Relaxed structures from a DFT study of randomly placed interstitial H atoms in IrAl (Pm-3m); 2.8 per 100 lattice sites

They can include metastable forms, forms that only their symmetry keeps from distorting, and reference structures, such as a clean host or a free molecule. Many lattices were held, and may come from another functional. Learned potentials proposed many of the starting structures, and made any amorphous part.

A periodic cell (106 Al, 6 H and 106 Ir atoms), relaxed in PBEsol with the lattice free:
218
Lattice="0.0036 -11.8537 6.1534 2.9658 -5.9268 -12.3048 14.8334 2.9602 3.0792" pbc="T T T"
Al 4.446 -7.439 -10.754
Al 10.419 -4.458 -10.746
Ir 2.969 -5.925 -9.257
Ir 5.928 -5.915 -9.273
Ir 2.968 -8.909 -9.237
Ir 5.938 -8.888 -9.229
Ir 8.905 -5.926 -9.244
Ir 11.862 -5.939 -9.187
Ir 17.621 -2.977 -9.209
Ir 2.964 -11.859 -9.039
Al 4.458 -10.356 -7.663
Al 7.42 -10.353 -7.687
Al 10.395 -10.362 -7.68
Al 4.462 -7.386 -7.713
Al 7.412 -7.385 -7.699
Al 10.383 -7.407 -7.68
Al 13.361 -7.43 -7.664
Al 13.329 -4.451 -7.671
Al 16.288 -4.475 -7.657
Al 4.449 -4.445 -7.702
Al 7.424 -4.449 -7.702
Al 10.355 -4.437 -7.688
Al 4.454 -13.348 -7.639
Ir 5.962 -14.829 -6.199
Ir 5.941 -11.837 -6.151
Ir 8.907 -11.783 -6.153
Ir 2.97 -8.875 -6.231
Ir 5.944 -8.869 -6.173
Ir 8.902 -8.859 -6.157
Ir 2.969 -5.909 -6.19
Ir 5.94 -5.902 -6.152
Ir 8.896 -5.916 -6.154
Ir 11.849 -2.969 -6.168
Ir 14.826 -2.964 -6.152
Ir 2.953 -14.844 -6.139
Ir 2.96 -11.859 -6.089
Ir 11.875 -11.846 -6.15
Ir 11.875 -8.888 -6.142
Ir 14.85 -8.901 -6.124
Ir 11.856 -5.93 -6.142
Ir 14.822 -5.936 -6.119
Ir 2.977 -2.954 -6.141
Ir 8.874 -2.962 -6.148
Ir 5.931 -2.964 -5.965
Al 4.462 -7.392 -4.661
Al 10.368 -1.49 -4.662
Al 13.35 -1.482 -4.666
Al 4.448 -16.294 -4.637
Al 7.444 -16.294 -4.612
Al 4.442 -13.326 -4.638
Al 7.416 -13.289 -4.628
Al 10.391 -13.301 -4.603
Al 13.337 -13.341 -4.612
Al 4.461 -10.372 -4.642
Al 10.38 -10.351 -4.615
Al 13.35 -10.37 -4.612
Al 16.3 -10.387 -4.566
Al 7.413 -10.35 -4.613
Al 7.414 -7.397 -4.612
Al 10.375 -7.401 -4.612
Al 13.342 -7.414 -4.608
Al 16.303 -7.405 -4.581
Al 4.443 -4.459 -4.583
Al 7.427 -4.46 -4.574
Al 1.474 -4.433 -4.64
Al 10.375 -4.447 -4.618
Al 13.334 -4.441 -4.62
Al 16.32 -4.441 -4.633
Al 16.325 -1.462 -4.625
Ir 2.967 -8.882 -3.264
Ir 5.932 -14.809 -3.248
Ir 2.982 -14.809 -3.086
Ir 8.882 -14.816 -3.114
Ir 11.831 -14.815 -3.068
Ir 5.927 -11.859 -3.087
Ir 14.819 -11.853 -3.067
Ir 2.967 -11.832 -3.064
Ir 8.891 -11.842 -3.08
Ir 11.861 -11.843 -3.098
Ir 5.914 -8.894 -3.094
Ir 8.889 -8.886 -3.08
Ir 11.86 -8.881 -3.08
Ir 14.82 -8.893 -3.062
Ir 2.969 -5.946 -3.115
Ir 5.934 -5.943 -3.058
Ir 8.902 -5.933 -3.063
Ir 11.859 -5.921 -3.083
Ir 14.819 -5.923 -3.098
Ir 2.959 -2.979 -3.069
Ir 8.918 -2.976 -3.065
Ir 14.829 -2.953 -3.125
Ir 11.864 -2.946 -3.105
Ir 14.761 -14.816 -3.045
Ir 5.944 -2.985 -2.992
Al 10.357 -13.34 -1.552
Al 10.371 -10.362 -1.553
Al 1.486 -7.418 -1.587
Al 16.308 -7.412 -1.567
Al 1.494 -4.455 -1.575
Al 13.34 -4.432 -1.561
Al 16.309 -4.432 -1.602
Al 13.353 -1.483 -1.562
H 5.932 -14.81 -1.528
Al 4.436 -13.313 -1.527
Al 7.415 -13.327 -1.541
Al 13.329 -13.335 -1.545
Al 16.284 -13.324 -1.515
Al 1.478 -10.372 -1.53
Al 4.465 -10.387 -1.521
Al 7.387 -10.369 -1.535
Al 13.346 -10.364 -1.546
Al 16.318 -10.37 -1.522
H 2.974 -8.902 -1.536
Al 4.45 -7.418 -1.532
Al 7.402 -7.429 -1.531
Al 10.377 -7.407 -1.54
Al 13.347 -7.402 -1.544
Al 4.438 -4.482 -1.522
Al 7.426 -4.473 -1.515
Al 10.396 -4.444 -1.537
Al 1.475 -1.517 -1.548
Al 4.482 -1.538 -1.545
Al 7.478 -1.521 -1.543
Al 10.386 -1.49 -1.54
H 11.862 0.002 -1.55
Ir 11.86 -11.85 -0.09
Ir 14.835 -2.964 -0.093
Ir 5.933 -11.876 0.031
Ir 8.888 -11.851 -0.022
Ir 2.967 -11.84 0.038
Ir 14.839 -11.846 -0.013
Ir 5.919 -8.909 0.035
Ir 8.892 -8.891 -0.006
Ir 11.866 -8.878 -0.024
Ir 14.837 -8.885 -0.005
Ir 5.931 -5.966 0.016
Ir 2.949 -5.949 0.005
Ir 8.908 -5.939 0.01
Ir 11.872 -5.925 -0.013
Ir 14.847 -5.931 -0.046
Ir 2.968 -2.969 0.004
Ir 5.944 -3.043 0.036
Ir 8.918 -2.983 0.017
Ir 11.867 -2.953 -0.006
Ir 6.043 -0.194 0.016
H 1.5 -0.004 -0.016
Ir 3.18 -0.015 -0.018
Ir 8.94 -0.013 0.026
Ir 14.811 0.002 0
Ir 2.968 -8.898 0.19
Ir 11.857 -0.005 0.173
Al 1.473 -13.336 1.543
Al 7.42 -10.378 1.544
Al 10.378 -10.361 1.49
Al 13.361 -10.354 1.496
Al 16.334 -10.364 1.547
Al 7.423 -7.416 1.545
Al 10.394 -7.413 1.536
Al 13.365 -7.399 1.535
Al 4.438 -4.474 1.544
Al 7.43 -4.47 1.548
Al 10.403 -4.453 1.541
Al 13.358 -4.465 1.496
Al 1.491 -4.446 1.533
Al 13.35 -1.49 1.538
Al 4.447 -13.329 1.589
Al 7.433 -13.333 1.579
Al 1.461 -10.378 1.586
Al 4.467 -10.387 1.592
Al 1.476 -7.409 1.584
Al 4.451 -7.4 1.584
Al 4.477 -1.528 1.567
Al 7.465 -1.53 1.578
Al 10.387 -1.5 1.587
Al 10.361 1.485 1.582
Al 13.316 1.466 1.571
Ir 11.873 -11.851 2.88
Ir 14.84 -2.974 2.901
Ir 2.963 -11.87 3.115
Ir 5.958 -11.855 3.121
Ir 8.935 -11.857 3.054
Ir 14.825 -11.844 3.054
Ir 2.965 -8.882 3.137
Ir 5.96 -8.89 3.112
Ir 8.917 -8.891 3.07
Ir 11.873 -8.906 3.055
Ir 14.833 -8.885 3.082
Ir 2.948 -5.911 3.107
Ir 5.939 -5.922 3.086
Ir 8.916 -5.928 3.085
Ir 11.879 -5.939 3.076
Ir 14.848 -5.918 3.082
Ir 5.945 -2.973 3.09
Ir 8.919 -2.981 3.1
Ir 11.89 -2.983 3.083
Ir 14.833 -0.011 3.084
Ir 11.856 -0.013 3.166
Al 1.482 -10.355 4.611
Al 4.467 -10.354 4.576
Al 7.484 -10.393 4.603
Al 10.384 -10.365 4.616
Al 13.356 -10.361 4.613
Al 4.441 -7.37 4.601
Al 7.45 -7.375 4.599
Al 10.401 -7.422 4.614
Al 13.353 -7.415 4.622
Al 13.349 -4.464 4.624
Al 10.407 -4.447 4.624
H 14.83 -2.963 4.622
Al 13.344 -1.49 4.631
H 5.968 -10.38 6.132
Ir 5.947 -8.713 6.132
Ir 8.892 -8.887 6.156
Ir 11.86 -8.908 6.17
Ir 14.83 -8.894 6.195
Ir 11.862 -5.934 6.162
Ir 14.817 -5.919 6.194
Al 13.309 -7.407 7.689

A periodic cell (106 Al, 6 H and 106 Ir atoms), relaxed in PBEsol with the lattice free:
218
Lattice="-3.0274 11.9276 5.9881 3.0405 -5.9595 11.974 15.1441 2.9772 0.0132" pbc="T T T"
Ir 0.004 -0.006 0.014
Al 1.522 1.489 1.497
Al 4.537 1.494 1.516
Al 7.583 1.493 1.521
Al 10.595 1.487 1.504
Al 7.597 4.513 1.52
Al 10.606 4.473 1.511
Al 13.631 4.46 1.52
Ir 3.052 -0.008 2.993
Ir 6.066 -0.011 2.982
Ir 0.012 2.98 2.983
Ir 3.035 2.984 2.979
Ir 6.061 2.985 2.989
Ir 9.078 2.98 2.995
Ir 12.102 2.979 3.018
Ir 15.16 2.976 3.021
Ir 0.012 5.972 2.991
Ir 3.037 5.957 2.995
Ir 6.064 5.965 2.996
Ir 9.089 5.973 3
Ir 12.12 5.961 3.003
Al 1.567 -1.506 4.49
Al 4.579 -1.506 4.503
Al 1.566 1.489 4.472
Al 4.57 1.483 4.483
Al 7.565 1.481 4.493
Al 10.555 1.475 4.49
Al 13.631 1.485 4.497
Al 1.53 4.459 4.483
Al 4.551 4.459 4.483
Al 7.564 4.47 4.492
Al 10.563 4.488 4.492
Al 13.632 4.47 4.494
Al 1.537 7.426 4.521
Al 4.532 7.44 4.477
Al 7.537 7.449 4.475
Al 13.675 7.429 4.498
Al -1.482 7.456 4.509
Al 10.608 7.45 4.497
Al 7.534 10.447 4.483
Al 10.604 10.44 4.501
Ir 5.977 8.935 5.912
Ir 3.137 -0.014 5.985
Ir 6.098 -0.012 5.995
Ir 9.082 -0.025 6.004
Ir 12.104 0.018 5.997
Ir 15.163 0.01 6
Ir 0.029 2.948 5.972
Ir 3.051 2.968 5.952
Ir 6.044 2.975 5.985
Ir 8.998 2.981 5.991
Ir 11.919 2.986 5.988
H 13.634 2.98 5.989
Ir 15.346 2.967 5.991
Ir 0.09 5.943 5.994
Ir 3.062 5.923 5.984
Ir 6.051 5.947 5.978
Ir 9.065 5.984 5.985
Ir 12.114 5.96 5.991
Ir 3.003 8.868 5.994
H 10.607 8.946 5.998
Ir 12.312 8.931 6.005
Ir 8.901 8.951 5.982
Ir 3.02 11.748 5.998
Ir 0.013 11.929 6.004
Ir 6.028 11.94 5.989
Ir 9.078 11.915 5.998
Ir 12.12 11.905 6.019
Ir -0.004 8.939 6.067
Al 1.57 -1.506 7.488
Al 4.574 -1.5 7.491
Al 7.569 -1.484 7.54
Al 10.621 -1.474 7.535
Al 1.566 1.488 7.47
Al 4.565 1.494 7.478
Al 7.569 1.493 7.494
Al 10.567 1.486 7.496
Al 13.633 1.483 7.481
Al 1.534 4.455 7.468
Al 4.554 4.458 7.482
Al 7.562 4.477 7.49
Al 10.563 4.494 7.487
Al 13.626 4.471 7.48
Al 1.532 7.434 7.499
Al 4.531 7.424 7.454
Al 7.549 7.428 7.465
Al 13.668 7.427 7.49
Al -1.484 7.463 7.509
Al 10.599 7.452 7.493
Al -1.51 10.431 7.508
Al 1.51 10.394 7.519
Al 4.536 10.404 7.467
Al 10.596 10.439 7.506
Al 7.545 10.459 7.467
Al 10.601 13.415 7.505
Ir 6.05 8.931 8.814
Ir 3.035 2.979 8.901
Ir 3.047 -2.989 8.993
Ir 6.058 -2.984 9.003
Ir 3.054 -0.011 8.977
Ir 6.066 0.011 8.995
Ir 9.096 0.017 8.999
Ir 12.133 0.013 8.991
Ir 15.158 -0.002 8.992
Ir 6.073 2.99 9
Ir 9.095 2.995 8.983
Ir 12.113 2.987 8.963
Ir 15.147 2.964 8.954
Ir 0 5.967 8.979
Ir 3.037 5.957 8.98
Ir 6.059 5.971 8.987
Ir 9.085 5.973 8.984
Ir 12.11 5.967 8.981
Ir 15.13 5.951 8.969
Ir 0.02 8.934 9.022
Ir 3.056 8.926 9
Ir 9.06 8.949 8.972
Ir 12.121 8.944 8.977
Ir 6.05 11.906 8.984
Ir 9.08 11.93 8.99
Ir 12.118 11.923 9.005
Ir 9.095 -2.972 9.1
Al 1.446 1.44 10.4
Al 1.442 4.513 10.414
Al 4.554 -4.476 10.496
Al 1.525 -1.49 10.472
Al 4.552 -1.476 10.495
Al 13.648 -1.484 10.492
Al 16.67 -1.494 10.497
Al 7.57 -1.449 10.493
Al 10.631 -1.449 10.491
Al 4.543 1.506 10.46
Al 7.609 1.516 10.485
Al 10.63 1.516 10.482
Al 13.647 1.501 10.477
Al 4.549 4.471 10.468
Al 7.604 4.492 10.484
Al 10.621 4.487 10.476
Al 13.623 4.466 10.472
Al 1.532 7.447 10.493
Al 4.543 7.421 10.503
Al 7.585 7.449 10.491
Al 10.597 7.478 10.478
Al 13.615 7.454 10.483
H 6.062 8.94 10.503
Al 4.543 10.433 10.489
Al 7.583 10.446 10.489
Al 10.595 10.435 10.488
Al 13.631 10.435 10.499
Ir 2.781 2.976 11.736
H 9.098 -4.463 11.977
Ir 3.04 -2.974 11.975
Ir 6.081 -2.967 11.982
Ir 12.118 -2.97 11.987
Ir 15.152 -2.983 11.992
Ir 9.103 -2.786 12.023
Ir 3.019 0.033 11.963
Ir 6.07 0.034 11.976
Ir 12.148 0.014 11.984
Ir 15.162 -0.001 11.988
Ir 9.118 0.085 11.981
H 4.52 2.989 11.957
Ir 6.221 3.001 12.021
Ir 9.176 3.024 11.964
Ir 12.159 2.99 11.98
Ir 15.148 2.97 11.983
Ir 3.018 5.925 11.978
Ir -0.013 5.97 11.98
Ir 6.08 5.967 11.998
Ir 9.105 5.992 11.983
Ir 12.097 5.975 11.979
Ir 15.056 5.959 11.982
Ir 0.036 8.931 11.994
Ir 3.065 8.924 11.996
Ir 9.072 8.961 11.99
Ir 12.114 8.957 11.986
Ir 6.066 8.94 12.194
H 3.028 2.99 13.437
Al 4.549 -1.474 13.458
Al 7.57 -1.445 13.485
Al 1.488 1.493 13.464
Al 4.576 1.467 13.49
Al 7.623 1.501 13.479
Al 10.632 1.516 13.469
Al 13.652 1.503 13.492
Al 16.678 1.498 13.484
Al 1.481 4.469 13.465
Al 4.583 4.512 13.504
Al 7.625 4.497 13.486
Al 10.628 4.485 13.474
Al 13.634 4.473 13.493
Al 1.532 7.437 13.485
Al 4.538 7.427 13.522
Al 7.591 7.451 13.526
Al 10.611 7.468 13.48
Al 13.625 7.452 13.489
Al 13.639 10.437 13.492
Al 10.611 10.451 13.473
Ir 9.106 2.988 14.939
Ir 6.073 2.977 14.959
Ir 12.127 2.99 14.99
Ir 15.17 2.981 15
Ir 3.027 5.94 14.988
Ir 0.005 5.962 14.98
Ir 6.076 5.964 15.011
Ir 9.106 5.978 14.978
Ir 12.121 5.971 14.986
Ir 15.158 5.961 14.988
Ir 12.127 8.949 14.985
Ir 9.112 8.96 14.988
Ir 3.079 2.98 15.122
Al 7.583 4.444 16.443
Al 4.552 4.446 16.496
Al 1.516 4.469 16.5
Al 13.644 7.448 16.491
Al 4.531 7.454 16.472
Al 7.602 7.468 16.473
Al 10.614 7.461 16.486

A periodic cell (106 Al, 6 H and 106 Ir atoms), relaxed in PBEsol with the lattice free:
218
Lattice="0.0001 -6.0338 11.8825 -9.0536 9.0556 5.9436 -12.0654 -9.0503 -2.9705" pbc="T T T"
Al -13.615 -7.526 -1.479
Al -10.605 -7.538 -1.491
Ir -12.176 -9.09 -0.019
Ir -12.097 -6.118 0.015
Ir -9.091 -6.1 0.011
Ir -15.096 -6.04 0.006
Ir -9.076 -3.052 -0.019
Ir -6.059 -3.022 -0.005
Al -13.592 -7.558 1.498
Al -10.611 -7.563 1.505
Al -13.579 -4.569 1.51
Al -10.548 -4.578 1.495
Al -16.571 -4.517 1.492
Al -7.561 -4.543 1.471
Al -4.581 -4.521 1.492
Al -13.564 -1.506 1.49
Al -10.54 -1.505 1.467
Al -7.565 -1.506 1.453
Al -4.531 -1.516 1.465
Al -1.547 -1.533 1.475
Al -4.527 1.507 1.476
Ir -12.04 0.015 2.942
Ir -9.037 0.001 2.949
Ir -12.085 -9.062 2.984
Ir -9.066 -9.068 2.961
Ir -12.047 -6.051 3.009
Ir -15.055 -6.038 2.998
Ir -9.038 -6.047 2.98
Ir -6.047 -6.042 2.974
Ir -18.111 -3.021 2.968
Ir -15.071 -3.019 2.972
Ir -12.045 -3.033 2.954
Ir -9.04 -3.02 2.954
Ir -6.044 -3.015 2.963
Ir -3.04 -3.028 2.969
Ir -18.142 -0.04 2.985
Ir -15.069 -0.011 2.982
Ir -6.034 -0.01 2.953
Ir -3.061 -0.01 2.967
Ir -9.025 3.013 2.98
Ir -6.011 3.017 2.958
Al -19.672 -1.537 4.445
Al -16.6 -1.522 4.446
Al -13.515 -1.526 4.437
Al -10.54 -1.503 4.441
Al -7.532 -1.506 4.441
Al -4.524 -1.513 4.449
Al -1.528 -1.523 4.449
Al -16.616 1.475 4.449
Al -13.569 1.499 4.432
Al -10.531 1.501 4.446
Al -7.482 1.475 4.428
Al -13.634 4.537 4.446
Al -10.586 4.495 4.436
Al -7.492 4.492 4.448
Al -10.564 -10.558 4.459
Al -13.579 -10.546 4.469
Al -10.505 -7.559 4.467
Al -7.535 -7.557 4.462
Al -13.567 -7.543 4.469
Al -16.617 -4.498 4.459
Al -13.562 -4.516 4.459
Al -10.503 -4.515 4.451
Al -7.523 -4.522 4.456
Al -4.527 -4.527 4.453
Al -4.511 1.502 4.456
Ir -12.072 -12.052 5.929
H -13.562 -6.027 5.949
Ir -5.997 -6.028 5.944
Ir -18.132 -2.997 5.945
Ir -15.079 -3.016 5.941
Ir -12.037 -3.03 5.932
Ir -9.017 -2.993 5.929
Ir -6.015 -3.007 5.937
Ir -3.019 -3.016 5.943
Ir -0.019 -3.024 5.943
Ir -18.311 -0.022 5.948
H -16.602 -0.009 5.943
Ir -14.897 -0.03 5.935
Ir -11.971 0.016 5.929
Ir -8.996 -0.016 5.93
Ir -6.005 -0.011 5.938
Ir -3.017 -0.006 5.949
Ir -8.85 2.901 5.932
Ir -15.178 2.977 5.943
Ir -12.27 3.038 5.941
H -10.559 3.012 5.933
Ir -5.94 3.009 5.937
Ir -9.065 5.799 5.939
Ir -12.084 6.015 5.939
H -9.095 7.517 5.928
Ir -9.036 -9.076 5.955
Ir -15.083 -9.021 5.953
Ir -12.052 -9.028 5.952
Ir -15.266 -6.019 5.954
Ir -11.855 -6.03 5.958
Ir -8.946 -6.017 5.964
Al -10.569 -10.587 7.418
Al -13.573 -10.524 7.424
Al -7.522 -7.54 7.426
Al -4.533 -7.534 7.44
Al -16.635 -4.497 7.436
Al -13.563 -4.509 7.435
Al -10.512 -4.458 7.432
Al -7.506 -4.474 7.422
Al -4.523 -4.521 7.431
Al -1.517 -4.524 7.431
Al -19.679 -1.527 7.431
Al -16.601 -1.515 7.424
Al -13.529 -1.518 7.422
Al -10.534 -1.478 7.414
Al -7.525 -1.485 7.426
Al -4.514 -1.499 7.431
Al -16.612 1.492 7.439
Al -13.579 1.501 7.443
Al -10.54 1.506 7.42
Al -7.499 1.482 7.448
Al -4.541 1.499 7.428
Al -10.6 4.49 7.442
Al -7.518 4.49 7.436
Al -16.623 -7.539 7.451
Al -13.546 -7.528 7.457
Al -10.509 -7.547 7.454
Ir -12.106 -14.916 8.894
Ir -9.053 -12.168 8.904
Ir -12.093 -12.004 8.898
Ir -9.047 -9.253 8.914
Ir -6.06 -9.059 8.913
Ir -15.08 -9.034 8.918
Ir -12.044 -9.03 8.935
H -9.028 -7.537 8.919
Ir -18.118 -6.027 8.929
Ir -15.091 -6.015 8.902
Ir -12.024 -5.987 8.916
Ir -6.041 -6.016 8.92
Ir -3.024 -6.026 8.915
Ir -9.02 -5.821 8.923
Ir -18.12 -3.012 8.915
Ir -15.089 -3.003 8.908
Ir -12.059 -2.973 8.907
Ir -6.016 -2.988 8.915
Ir -3.021 -2.999 8.911
Ir -9.032 -2.897 8.916
Ir -15.079 -0.005 8.897
Ir -12.055 0.017 8.913
Ir -9.043 0.042 8.923
Ir -6.029 0.003 8.926
Ir -12.096 3.017 8.903
Ir -9.078 3.014 8.908
Ir -6.108 3.021 8.932
Ir -9.086 6.002 8.897
Al -13.588 -10.576 10.391
Al -10.565 -10.637 10.4
Al -7.556 -10.62 10.416
Al -16.577 -7.529 10.411
Al -13.561 -7.515 10.38
Al -10.548 -7.527 10.4
Al -7.557 -7.537 10.408
Al -4.538 -7.544 10.398
Al -19.619 -4.522 10.404
Al -16.592 -4.522 10.396
Al -13.578 -4.479 10.377
Al -7.525 -4.462 10.412
Al -4.53 -4.517 10.395
Al -1.534 -4.484 10.381
Al -10.544 -4.42 10.398
Al -16.596 -1.501 10.389
Al -13.575 -1.48 10.396
Al -10.555 -1.458 10.407
Al -7.536 -1.473 10.409
Al -4.52 -1.488 10.405
Al -13.579 1.515 10.398
Al -10.564 1.531 10.4
Al -7.558 1.521 10.411
Al -10.575 4.519 10.394
Al -7.568 4.531 10.399
Ir -12.066 -9.239 11.893
Ir -15.058 -9.049 11.887
H -12.067 -7.53 11.88
Ir -18.103 -6.034 11.889
Ir -15.061 -6.02 11.883
Ir -9.061 -5.986 11.862
Ir -6.041 -6.021 11.878
Ir -3.025 -6.027 11.873
Ir -12.052 -5.818 11.874
Ir -18.102 -3.03 11.872
Ir -15.093 -3.004 11.876
Ir -9.035 -2.959 11.897
Ir -6.025 -2.994 11.886
Ir -3.035 -2.997 11.878
Ir -12.072 -2.902 11.89
Ir -15.083 0.006 11.881
Ir -9.051 0.026 11.904
Ir -6.036 0.013 11.897
Ir -12.068 0.052 11.892
Ir -12.066 3.033 11.887
Ir -9.059 3.028 11.897
Al -16.585 -7.536 13.376
Al -16.595 -4.557 13.374
Al -19.611 -4.507 13.358
Al -13.583 -4.485 13.374
Al -10.541 -4.462 13.377
Al -7.539 -4.515 13.36
Al -16.586 -1.548 13.361
Al -13.589 -1.484 13.375
Al -10.56 -1.484 13.386
Al -7.534 -1.492 13.384
Al -4.515 -1.491 13.374
Al -10.558 1.521 13.388
Al -7.554 1.516 13.39
Ir -15.098 -3.033 14.85
Ir -12.08 -2.998 14.868
Ir -12.084 0.01 14.86
Ir -9.05 -0.01 14.878
Ir -6.02 0.005 14.856
Ir -9.064 3.033 14.87
Al -10.578 1.501 16.341
Al -7.55 1.501 16.334
